Relaxed structures from a DFT study of AsH3 adsorbed on bare Cu(111)

They can include metastable forms and reference structures, such as a clean host or a free molecule. Learned potentials proposed many of the starting structures, and made any amorphous part.

A slab (AsCu64H3), relaxed in r2SCAN+rVV10 with the first 32 atoms held:
68
Lattice="10.07 0 0 -5.035 8.7209 0 0 0 23" pbc="T T F"
Cu 0 1.454 5
Cu 2.518 1.454 5
Cu 5.035 1.454 5
Cu 7.553 1.454 5
Cu -1.259 3.634 5
Cu 1.259 3.634 5
Cu 3.776 3.634 5
Cu 6.294 3.634 5
Cu -2.518 5.814 5
Cu 0 5.814 5
Cu 2.518 5.814 5
Cu 5.035 5.814 5
Cu -3.776 7.994 5
Cu -1.259 7.994 5
Cu 1.259 7.994 5
Cu 3.776 7.994 5
Cu 1.259 0.727 7.056
Cu 3.776 0.727 7.056
Cu 6.294 0.727 7.056
Cu 8.811 0.727 7.056
Cu 0 2.907 7.056
Cu 2.518 2.907 7.056
Cu 5.035 2.907 7.056
Cu 7.553 2.907 7.056
Cu -1.259 5.087 7.056
Cu 1.259 5.087 7.056
Cu 3.776 5.087 7.056
Cu 6.294 5.087 7.056
Cu -2.518 7.267 7.056
Cu 0 7.267 7.056
Cu 2.518 7.267 7.056
Cu 5.035 7.267 7.056
Cu 2.478 0.021 9.092
Cu 4.998 0.019 9.097
Cu 7.518 0.022 9.093
Cu 10.033 0.022 9.095
Cu 1.221 2.199 9.092
Cu 3.739 2.201 9.098
Cu 6.257 2.201 9.1
Cu 8.775 2.199 9.093
Cu -0.038 4.395 9.114
Cu 2.48 4.382 9.095
Cu 4.999 4.382 9.097
Cu 7.518 4.382 9.096
Cu -1.284 6.555 9.115
Cu 1.21 6.557 9.114
Cu 3.74 6.564 9.093
Cu 6.256 6.564 9.091
Cu -0.047 1.478 11.129
Cu 2.47 1.48 11.132
Cu 4.988 1.484 11.133
Cu 7.506 1.481 11.135
Cu -1.317 3.643 11.113
Cu 1.224 3.642 11.114
Cu 3.733 3.658 11.13
Cu 6.243 3.659 11.133
Cu -2.586 5.838 11.115
Cu 2.492 5.84 11.114
Cu 4.988 5.842 11.131
Cu -3.825 8.022 11.126
Cu -1.314 8.041 11.116
Cu 1.221 8.041 11.114
Cu 3.732 8.022 11.129
Cu -0.045 5.84 11.217
As -0.041 5.829 13.58
H -0.892 4.839 14.339
H 1.239 5.578 14.339
H -0.465 7.055 14.351

A slab (AsCu64H3), relaxed in r2SCAN+rVV10 with the first 32 atoms held:
68
Lattice="10.07 0 0 -5.035 8.7209 0 0 0 23" pbc="T T F"
Cu 0 1.454 5
Cu 2.518 1.454 5
Cu 5.035 1.454 5
Cu 7.553 1.454 5
Cu -1.259 3.634 5
Cu 1.259 3.634 5
Cu 3.776 3.634 5
Cu 6.294 3.634 5
Cu -2.518 5.814 5
Cu 0 5.814 5
Cu 2.518 5.814 5
Cu 5.035 5.814 5
Cu -3.776 7.994 5
Cu -1.259 7.994 5
Cu 1.259 7.994 5
Cu 3.776 7.994 5
Cu 1.259 0.727 7.056
Cu 3.776 0.727 7.056
Cu 6.294 0.727 7.056
Cu 8.811 0.727 7.056
Cu 0 2.907 7.056
Cu 2.518 2.907 7.056
Cu 5.035 2.907 7.056
Cu 7.553 2.907 7.056
Cu -1.259 5.087 7.056
Cu 1.259 5.087 7.056
Cu 3.776 5.087 7.056
Cu 6.294 5.087 7.056
Cu -2.518 7.267 7.056
Cu 0 7.267 7.056
Cu 2.518 7.267 7.056
Cu 5.035 7.267 7.056
Cu 2.48 0.022 9.096
Cu 4.996 0.021 9.091
Cu 7.516 0.019 9.097
Cu 10.036 0.022 9.093
Cu 1.222 2.199 9.093
Cu 3.738 2.2 9.092
Cu 6.256 2.201 9.097
Cu 8.775 2.201 9.1
Cu -0.035 4.383 9.097
Cu 2.479 4.395 9.114
Cu 4.997 4.382 9.096
Cu 7.516 4.383 9.097
Cu -1.297 6.564 9.092
Cu 1.234 6.555 9.115
Cu 3.727 6.557 9.114
Cu 6.258 6.564 9.092
Cu -0.047 1.48 11.135
Cu 2.471 1.478 11.129
Cu 4.987 1.48 11.131
Cu 7.505 1.485 11.132
Cu 1.2 3.643 11.114
Cu 3.741 3.642 11.114
Cu -1.31 3.659 11.132
Cu 6.251 3.658 11.13
Cu -2.564 5.842 11.132
Cu -0.069 5.839 11.115
Cu 5.01 5.84 11.115
Cu -3.821 8.022 11.129
Cu -1.308 8.023 11.126
Cu 1.203 8.041 11.115
Cu 3.739 8.04 11.114
Cu 2.471 5.84 11.217
As 2.475 5.837 13.58
H 3.488 5.016 14.339
H 1.261 5.37 14.344
H 2.682 7.122 14.344

A slab (AsCu64H3), relaxed in rev-vdW-DF2 with the first 32 atoms held:
68
Lattice="10.204 0 0 -5.102 8.8369 0 0 0 23.3059" pbc="T T F"
Cu 0 1.473 5.066
Cu 2.551 1.473 5.066
Cu 5.102 1.473 5.066
Cu 7.653 1.473 5.066
Cu -1.276 3.682 5.066
Cu 1.276 3.682 5.066
Cu 3.826 3.682 5.066
Cu 6.378 3.682 5.066
Cu -2.551 5.891 5.066
Cu 0 5.891 5.066
Cu 2.551 5.891 5.066
Cu 5.102 5.891 5.066
Cu -3.826 8.1 5.066
Cu -1.276 8.1 5.066
Cu 1.276 8.1 5.066
Cu 3.826 8.1 5.066
Cu 1.276 0.737 7.15
Cu 3.826 0.737 7.15
Cu 6.378 0.737 7.15
Cu 8.928 0.737 7.15
Cu 0 2.946 7.15
Cu 2.551 2.946 7.15
Cu 5.102 2.946 7.15
Cu 7.653 2.946 7.15
Cu -1.276 5.155 7.15
Cu 1.276 5.155 7.15
Cu 3.826 5.155 7.15
Cu 6.378 5.155 7.15
Cu -2.551 7.364 7.15
Cu 0 7.364 7.15
Cu 2.552 7.364 7.15
Cu 5.102 7.364 7.15
Cu 2.516 0.02 9.215
Cu 5.066 0.019 9.209
Cu 7.619 0.018 9.214
Cu 10.173 0.021 9.21
Cu 1.242 2.226 9.21
Cu 3.792 2.227 9.21
Cu 6.343 2.228 9.216
Cu 8.895 2.229 9.218
Cu -0.032 4.439 9.214
Cu 5.068 4.438 9.213
Cu 7.62 4.439 9.216
Cu 2.515 4.452 9.234
Cu -1.31 6.65 9.209
Cu 1.254 6.64 9.234
Cu 3.78 6.642 9.234
Cu 6.345 6.649 9.21
Cu -0.041 1.497 11.283
Cu 2.51 1.495 11.278
Cu 5.06 1.496 11.279
Cu 7.611 1.501 11.28
Cu -1.321 3.704 11.281
Cu 1.223 3.689 11.26
Cu 3.797 3.687 11.259
Cu 6.34 3.704 11.278
Cu -2.592 5.916 11.279
Cu -0.063 5.913 11.26
Cu 5.083 5.915 11.26
Cu -3.866 8.125 11.278
Cu -1.319 8.126 11.274
Cu 1.226 8.145 11.261
Cu 3.794 8.143 11.259
Cu 2.511 5.915 11.367
As 2.526 5.917 13.777
H 3.584 5.134 14.549
H 1.328 5.396 14.566
H 2.685 7.22 14.556

A slab (AsCu64H3), relaxed in vdW-DF2 with the first 32 atoms held:
68
Lattice="10.6168 0 0 -5.3084 9.1944 0 0 0 24.2489" pbc="T T F"
Cu 0 1.533 5.271
Cu 2.655 1.533 5.271
Cu 5.308 1.533 5.271
Cu 7.963 1.533 5.271
Cu -1.327 3.831 5.271
Cu 1.327 3.831 5.271
Cu 3.981 3.831 5.271
Cu 6.636 3.831 5.271
Cu -2.655 6.13 5.271
Cu 0 6.13 5.271
Cu 2.655 6.13 5.271
Cu 5.308 6.13 5.271
Cu -3.981 8.428 5.271
Cu -1.327 8.428 5.271
Cu 1.327 8.428 5.271
Cu 3.981 8.428 5.271
Cu 1.327 0.766 7.439
Cu 3.981 0.766 7.439
Cu 6.636 0.766 7.439
Cu 9.289 0.766 7.439
Cu 0 3.065 7.439
Cu 2.655 3.065 7.439
Cu 5.308 3.065 7.439
Cu 7.963 3.065 7.439
Cu -1.327 5.363 7.439
Cu 1.327 5.363 7.439
Cu 3.981 5.363 7.439
Cu 6.636 5.363 7.439
Cu -2.655 7.662 7.439
Cu 0 7.662 7.439
Cu 2.655 7.662 7.439
Cu 5.308 7.662 7.439
Cu 2.629 0.015 9.586
Cu 5.28 0.014 9.577
Cu 7.938 0.014 9.581
Cu 10.596 0.015 9.578
Cu 1.304 2.309 9.578
Cu 3.955 2.31 9.577
Cu 6.61 2.313 9.586
Cu 9.265 2.313 9.588
Cu -0.024 4.611 9.581
Cu 2.628 4.63 9.615
Cu 5.284 4.611 9.58
Cu 7.938 4.612 9.586
Cu -1.354 6.913 9.577
Cu 1.318 6.902 9.614
Cu 3.94 6.902 9.615
Cu 6.613 6.913 9.577
Cu -0.024 1.547 11.743
Cu 2.63 1.544 11.741
Cu 5.282 1.546 11.742
Cu 7.936 1.552 11.743
Cu -1.357 3.844 11.743
Cu 1.288 3.825 11.716
Cu 3.971 3.823 11.714
Cu 6.614 3.844 11.742
Cu -2.68 6.146 11.743
Cu -0.052 6.141 11.715
Cu 5.31 6.143 11.715
Cu -4.004 8.444 11.741
Cu -1.355 8.444 11.738
Cu 1.291 8.468 11.715
Cu 3.967 8.466 11.715
Cu 2.63 6.144 11.864
As 2.632 6.148 14.514
H 3.72 5.42 15.313
H 1.46 5.573 15.319
H 2.723 7.453 15.314

A slab (AsCu64H3), relaxed in RPBE with the first 32 atoms held:
68
Lattice="10.3882 0 0 -5.1941 8.9965 0 0 0 23.7268" pbc="T T F"
Cu 0 1.5 5.158
Cu 2.598 1.5 5.158
Cu 5.194 1.5 5.158
Cu 7.792 1.5 5.158
Cu -1.299 3.749 5.158
Cu 1.299 3.749 5.158
Cu 3.895 3.749 5.158
Cu 6.493 3.749 5.158
Cu -2.598 5.998 5.158
Cu 0 5.998 5.158
Cu 2.598 5.998 5.158
Cu 5.194 5.998 5.158
Cu -3.895 8.247 5.158
Cu -1.299 8.247 5.158
Cu 1.299 8.247 5.158
Cu 3.895 8.247 5.158
Cu 1.299 0.75 7.279
Cu 3.895 0.75 7.279
Cu 6.493 0.75 7.279
Cu 9.089 0.75 7.279
Cu 0 2.999 7.279
Cu 2.598 2.999 7.279
Cu 5.194 2.999 7.279
Cu 7.792 2.999 7.279
Cu -1.299 5.248 7.279
Cu 1.299 5.248 7.279
Cu 3.895 5.248 7.279
Cu 6.493 5.248 7.279
Cu -2.598 7.497 7.279
Cu 0 7.497 7.279
Cu 2.598 7.497 7.279
Cu 5.194 7.497 7.279
Cu 2.561 0.021 9.376
Cu 5.157 0.02 9.371
Cu 7.756 0.019 9.376
Cu 10.355 0.021 9.372
Cu 1.264 2.267 9.373
Cu 3.859 2.268 9.372
Cu 6.457 2.269 9.378
Cu 9.055 2.269 9.38
Cu -0.034 4.519 9.376
Cu 2.56 4.536 9.405
Cu 5.158 4.519 9.375
Cu 7.756 4.52 9.378
Cu -1.335 6.77 9.372
Cu 1.278 6.759 9.405
Cu 3.844 6.76 9.405
Cu 6.458 6.77 9.372
Cu -0.044 1.524 11.475
Cu 2.553 1.522 11.47
Cu 5.149 1.524 11.471
Cu 7.747 1.529 11.473
Cu -1.346 3.772 11.473
Cu 1.242 3.756 11.455
Cu 3.864 3.755 11.454
Cu 6.453 3.771 11.47
Cu -2.641 6.024 11.471
Cu -0.066 6.02 11.455
Cu 5.172 6.022 11.455
Cu -3.937 8.273 11.47
Cu -1.344 8.273 11.467
Cu 1.246 8.293 11.455
Cu 3.861 8.291 11.454
Cu 2.554 6.023 11.607
As 2.557 6.021 14.095
H 3.619 5.254 14.883
H 1.368 5.484 14.89
H 2.693 7.319 14.89
